Relaxed point defects in TbTh2Al6 (C2/m)

Each is one defect in a periodic cell, named by the atoms that it adds and removes. Nearby atoms may have rearranged, and its site needn't be the most stable one. Unless it was free, the lattice is the bulk crystal's, which may come from another functional.

One interstitial H atom (Al12HTb2Th4), relaxed in r2SCAN with the lattice free:
19
Lattice="5.6001 -2.2045 -0.0195 5.5957 6.6026 -0.0172 3.3819 2.2025 8.3461" pbc="T T T"
Tb 5.623 2.155 0.049
Tb 5.616 6.53 0.055
Al 2.351 2.143 0.483
Al 7.97 4.341 0.495
Al 6.119 -0.063 2.245
Al 6.196 4.344 2.311
Th 8.54 2.095 2.87
Th 8.524 6.585 2.881
Al 10.903 4.332 3.228
Al 5.345 2.15 3.268
H 7.74 -0.061 3.766
Al 9.278 4.343 5.176
Al 3.748 2.142 5.264
Th 11.696 6.529 5.542
Th 6.073 4.359 5.587
Al 8.444 2.15 6.155
Al 8.445 6.537 6.157
Al 12.255 4.344 7.946
Al 6.658 2.141 7.963
